Relaxed structures from a DFT study of BH2Br adsorbed on Mo(321)

They can include metastable forms and reference structures, such as a clean host or a free molecule. Learned potentials proposed many of the starting structures, and made any amorphous part.

A slab (BBrH2Mo66), relaxed in rev-vdW-DF2 with the first 30 atoms held:
70
Lattice="9.9571 0 0 -1.9914 11.1768 0 0 0 25" pbc="T T F"
Mo 0 0 6
Mo 7.966 1.863 6
Mo 5.974 3.726 6
Mo 3.983 5.588 6
Mo 1.991 7.451 6
Mo 0 9.314 6
Mo 2.987 0.532 6.841
Mo 0.996 2.395 6.841
Mo 8.961 4.258 6.841
Mo 6.97 6.121 6.841
Mo 4.978 7.983 6.841
Mo 2.987 9.846 6.841
Mo 5.974 1.065 7.683
Mo 3.983 2.927 7.683
Mo 1.991 4.79 7.683
Mo 0 6.653 7.683
Mo 7.966 8.516 7.683
Mo 5.974 10.379 7.683
Mo 8.961 1.597 8.525
Mo 6.97 3.46 8.525
Mo 4.978 5.322 8.525
Mo 2.987 7.185 8.525
Mo 0.996 9.048 8.525
Mo -0.996 10.911 8.525
Mo 3.983 0.266 9.366
Mo 1.991 2.129 9.366
Mo 0 3.992 9.366
Mo 7.966 5.854 9.366
Mo 5.974 7.717 9.366
Mo 3.983 9.58 9.366
Mo 6.985 0.79 10.22
Mo 5.003 2.662 10.216
Mo 3.008 4.524 10.212
Mo 1.01 6.38 10.185
Mo -0.979 8.247 10.225
Mo 6.982 10.107 10.22
Mo 0.041 1.304 11.074
Mo 8.01 3.168 11.071
Mo 6.02 5.034 11.073
Mo 4.029 6.908 11.081
Mo 2.024 8.761 11.055
Mo 0.034 10.625 11.066
Mo 3.028 1.847 11.897
Mo 1.037 3.698 11.899
Mo -0.951 5.575 11.904
Mo 7.014 7.432 11.897
Mo 5.008 9.3 11.935
Mo 2.997 11.17 11.867
Mo 1.995 6.112 12.719
Mo 0.012 7.994 12.745
Mo 7.969 0.513 12.77
Mo 6.005 2.363 12.775
Mo 4.015 4.229 12.765
Mo 7.971 9.83 12.791
Mo 0.97 1.11 13.485
Mo 8.947 2.95 13.478
Mo 6.972 4.802 13.489
Mo 4.983 6.666 13.517
Mo 2.949 8.565 13.549
Mo 0.984 10.422 13.471
Mo 4.002 1.556 14.231
Mo 1.985 3.459 14.215
Mo 0.036 5.338 14.224
Mo 7.952 7.17 14.219
Mo 6.006 8.988 14.288
Mo 3.961 10.944 14.324
B 2.92 6.628 14.763
H 2.539 7.784 15.234
H 3.235 5.952 15.721
Br 5.17 10.158 16.471

A slab (BBrH2Mo66), relaxed in rev-vdW-DF2 with the first 30 atoms held:
70
Lattice="9.9571 0 0 -1.9914 11.1768 0 0 0 25" pbc="T T F"
Mo 0 0 6
Mo 7.966 1.863 6
Mo 5.974 3.726 6
Mo 3.983 5.588 6
Mo 1.991 7.451 6
Mo 0 9.314 6
Mo 2.987 0.532 6.841
Mo 0.996 2.395 6.841
Mo 8.961 4.258 6.841
Mo 6.97 6.121 6.841
Mo 4.978 7.983 6.841
Mo 2.987 9.846 6.841
Mo 5.974 1.065 7.683
Mo 3.983 2.927 7.683
Mo 1.991 4.79 7.683
Mo 0 6.653 7.683
Mo 7.966 8.516 7.683
Mo 5.974 10.379 7.683
Mo 8.961 1.597 8.525
Mo 6.97 3.46 8.525
Mo 4.978 5.322 8.525
Mo 2.987 7.185 8.525
Mo 0.996 9.048 8.525
Mo -0.996 10.911 8.525
Mo 3.983 0.266 9.366
Mo 1.991 2.129 9.366
Mo 0 3.992 9.366
Mo 7.966 5.854 9.366
Mo 5.974 7.717 9.366
Mo 3.983 9.58 9.366
Mo 6.996 0.79 10.21
Mo 5 2.653 10.211
Mo 3.009 4.517 10.215
Mo 1.013 6.381 10.216
Mo -0.975 8.242 10.216
Mo 6.996 10.111 10.218
Mo 0.049 1.305 11.065
Mo 8.013 3.168 11.069
Mo 6.015 5.033 11.067
Mo 4.017 6.901 11.065
Mo 2.03 8.756 11.082
Mo 0.038 10.618 11.067
Mo 3.029 1.834 11.898
Mo 1.033 3.7 11.91
Mo -0.975 5.568 11.911
Mo 6.981 7.44 11.862
Mo 5.017 9.293 11.911
Mo 3.028 11.151 11.912
Mo 7.999 0.534 12.771
Mo 6.002 2.388 12.753
Mo 4.014 4.243 12.765
Mo 2.02 6.088 12.76
Mo 0.005 7.967 12.753
Mo 7.978 9.826 12.761
Mo 0.981 1.081 13.485
Mo 8.948 2.923 13.493
Mo 6.969 4.816 13.476
Mo 4.949 6.68 13.479
Mo 2.971 8.486 13.516
Mo 0.995 10.439 13.539
Mo 3.978 1.604 14.216
Mo 1.986 3.427 14.245
Mo 7.883 7.202 14.245
Mo 5.957 9.048 14.242
Mo 4.021 10.92 14.212
Mo 0.058 5.278 14.256
B -0.047 7.352 15.233
Br 1.42 8.908 15.728
H 0.495 6.37 15.834
H -1.049 7.809 15.865

A slab (BBrH2Mo66), relaxed in rev-vdW-DF2 with the first 30 atoms held:
70
Lattice="9.9571 0 0 -1.9914 11.1768 0 0 0 25" pbc="T T F"
Mo 0 0 6
Mo 7.966 1.863 6
Mo 5.974 3.726 6
Mo 3.983 5.588 6
Mo 1.991 7.451 6
Mo 0 9.314 6
Mo 2.987 0.532 6.841
Mo 0.996 2.395 6.841
Mo 8.961 4.258 6.841
Mo 6.97 6.121 6.841
Mo 4.978 7.983 6.841
Mo 2.987 9.846 6.841
Mo 5.974 1.065 7.683
Mo 3.983 2.927 7.683
Mo 1.991 4.79 7.683
Mo 0 6.653 7.683
Mo 7.966 8.516 7.683
Mo 5.974 10.379 7.683
Mo 8.961 1.597 8.525
Mo 6.97 3.46 8.525
Mo 4.978 5.322 8.525
Mo 2.987 7.185 8.525
Mo 0.996 9.048 8.525
Mo -0.996 10.911 8.525
Mo 3.983 0.266 9.366
Mo 1.991 2.129 9.366
Mo 0 3.992 9.366
Mo 7.966 5.854 9.366
Mo 5.974 7.717 9.366
Mo 3.983 9.58 9.366
Mo 6.997 0.791 10.22
Mo 4.997 2.652 10.223
Mo 3.009 4.515 10.217
Mo 1.019 6.378 10.214
Mo -0.973 8.244 10.206
Mo 6.995 10.108 10.217
Mo 7.994 3.161 11.043
Mo 0.041 1.313 11.08
Mo 6.019 5.025 11.08
Mo 4.025 6.889 11.071
Mo 2.033 8.752 11.066
Mo 0.046 10.625 11.062
Mo 3.026 1.858 11.926
Mo 1.019 3.725 11.9
Mo -0.974 5.567 11.896
Mo 7.01 7.437 11.899
Mo 5.017 9.287 11.896
Mo 3.028 11.151 11.902
Mo 7.997 0.512 12.769
Mo 6.007 2.371 12.771
Mo 4.028 4.238 12.789
Mo 2.028 6.078 12.77
Mo 0.033 7.971 12.756
Mo 7.997 9.834 12.768
Mo 1.007 1.053 13.468
Mo 8.974 2.925 13.511
Mo 6.958 4.829 13.468
Mo 4.949 6.681 13.487
Mo 2.951 8.521 13.483
Mo 0.975 10.389 13.479
Mo 4.003 1.551 14.232
Mo 7.951 7.204 14.239
Mo 5.954 9.012 14.215
Mo 3.972 10.869 14.219
Mo 1.991 3.415 14.284
Mo -0.058 5.444 14.27
H 8.913 2.711 15.525
B -0.099 3.551 15.546
H -0.46 4.658 16.057
Br 1.419 2.849 16.808

A slab (BBrH2Mo66), relaxed in rev-vdW-DF2 with the first 30 atoms held:
70
Lattice="9.9571 0 0 -1.9914 11.1768 0 0 0 25" pbc="T T F"
Mo 0 0 6
Mo 7.966 1.863 6
Mo 5.974 3.726 6
Mo 3.983 5.588 6
Mo 1.991 7.451 6
Mo 0 9.314 6
Mo 2.987 0.532 6.841
Mo 0.996 2.395 6.841
Mo 8.961 4.258 6.841
Mo 6.97 6.121 6.841
Mo 4.978 7.983 6.841
Mo 2.987 9.846 6.841
Mo 5.974 1.065 7.683
Mo 3.983 2.927 7.683
Mo 1.991 4.79 7.683
Mo 0 6.653 7.683
Mo 7.966 8.516 7.683
Mo 5.974 10.379 7.683
Mo 8.961 1.597 8.525
Mo 6.97 3.46 8.525
Mo 4.978 5.322 8.525
Mo 2.987 7.185 8.525
Mo 0.996 9.048 8.525
Mo -0.996 10.911 8.525
Mo 3.983 0.266 9.366
Mo 1.991 2.129 9.366
Mo 0 3.992 9.366
Mo 7.966 5.854 9.366
Mo 5.974 7.717 9.366
Mo 3.983 9.58 9.366
Mo 6.991 0.794 10.211
Mo 4.992 2.65 10.226
Mo 3.007 4.517 10.217
Mo 1.021 6.39 10.211
Mo -0.975 8.247 10.217
Mo 6.994 10.107 10.216
Mo 0.044 1.311 11.069
Mo 7.996 3.169 11.067
Mo 6.012 5.026 11.07
Mo 4.024 6.899 11.069
Mo 2.031 8.766 11.083
Mo 0.04 10.623 11.056
Mo 3.006 1.852 11.932
Mo 1.008 3.732 11.854
Mo -0.96 5.567 11.894
Mo 7.006 7.424 11.901
Mo 5.019 9.302 11.916
Mo 3.031 11.168 11.902
Mo 0.017 7.961 12.745
Mo 8.018 0.521 12.761
Mo 5.983 2.356 12.788
Mo 3.98 4.239 12.774
Mo 2.014 6.096 12.77
Mo 7.997 9.83 12.754
Mo 0.984 1.131 13.455
Mo 8.956 2.967 13.469
Mo 6.927 4.811 13.482
Mo 4.951 6.661 13.473
Mo 2.986 8.536 13.505
Mo 0.971 10.387 13.539
Mo 0.004 5.276 14.221
Mo 7.947 7.154 14.206
Mo 5.984 9.037 14.219
Mo 3.983 1.55 14.291
Mo 1.98 3.492 14.322
Mo 4.02 10.891 14.297
B 2.207 10.295 15.303
H 1.028 10.066 15.642
H 3.133 10.315 16.138
Br 3.154 2.742 16.481

A slab (BBrH2Mo66), relaxed in rev-vdW-DF2 with the first 30 atoms held:
70
Lattice="9.9571 0 0 -1.9914 11.1768 0 0 0 25" pbc="T T F"
Mo 0 0 6
Mo 7.966 1.863 6
Mo 5.974 3.726 6
Mo 3.983 5.588 6
Mo 1.991 7.451 6
Mo 0 9.314 6
Mo 2.987 0.532 6.841
Mo 0.996 2.395 6.841
Mo 8.961 4.258 6.841
Mo 6.97 6.121 6.841
Mo 4.978 7.983 6.841
Mo 2.987 9.846 6.841
Mo 5.974 1.065 7.683
Mo 3.983 2.927 7.683
Mo 1.991 4.79 7.683
Mo 0 6.653 7.683
Mo 7.966 8.516 7.683
Mo 5.974 10.379 7.683
Mo 8.961 1.597 8.525
Mo 6.97 3.46 8.525
Mo 4.978 5.322 8.525
Mo 2.987 7.185 8.525
Mo 0.996 9.048 8.525
Mo -0.996 10.911 8.525
Mo 3.983 0.266 9.366
Mo 1.991 2.129 9.366
Mo 0 3.992 9.366
Mo 7.966 5.854 9.366
Mo 5.974 7.717 9.366
Mo 3.983 9.58 9.366
Mo 6.997 0.791 10.221
Mo 5.002 2.652 10.219
Mo 3.009 4.513 10.214
Mo 1.018 6.375 10.215
Mo -0.973 8.242 10.207
Mo 6.993 10.109 10.216
Mo 0.04 1.32 11.085
Mo 8 3.164 11.059
Mo 6.018 5.026 11.075
Mo 4.024 6.89 11.071
Mo 2.031 8.752 11.065
Mo 0.041 10.626 11.063
Mo 3.026 1.853 11.92
Mo 1.025 3.723 11.915
Mo -0.974 5.563 11.894
Mo 7.013 7.437 11.9
Mo 5.016 9.282 11.896
Mo 3.023 11.147 11.898
Mo 7.988 0.513 12.75
Mo 6.003 2.371 12.757
Mo 4.041 4.24 12.771
Mo 2.026 6.085 12.772
Mo 0.027 7.97 12.76
Mo 7.993 9.838 12.769
Mo 1.002 1.053 13.478
Mo 6.964 4.828 13.47
Mo 4.951 6.683 13.486
Mo 2.948 8.523 13.483
Mo 0.971 10.39 13.48
Mo 8.947 2.94 13.56
Mo 3.995 1.565 14.237
Mo 7.957 7.205 14.245
Mo 5.957 9.003 14.214
Mo 3.959 10.873 14.209
Mo 2.003 3.393 14.257
Mo -0.05 5.443 14.267
B 0.157 3.598 15.623
Br 8.662 2.217 16.142
H 1.261 3.205 16.109
H -0.23 4.702 16.116
